Relaxed surfaces of SiFe3Al4 (P4/mmm)

Miller indices refer to the conventional cell with roughly a = 2.9 Å, c = 11.3 Å. A slab's termination, or an adsorbate's site, needn't be the most stable one. Unless it was free, the lattice is the bulk crystal's, which may come from another functional.

A (001) slab (4 Al, 3 Fe and 1 Si atoms), relaxed in PBEsol with the first 2 atoms held:
8
Lattice="2.8932 0 0 0 2.8932 0 0 0 23.7381" pbc="T T F"
Fe 1.447 1.447 11.008
Al 0 0 12.32
Al 0 0 7.07
Fe 1.447 1.447 8.377
Si 0 0 9.699
Al 1.447 1.447 14.088
Fe 0 0 15.404
Al 1.447 1.447 16.704
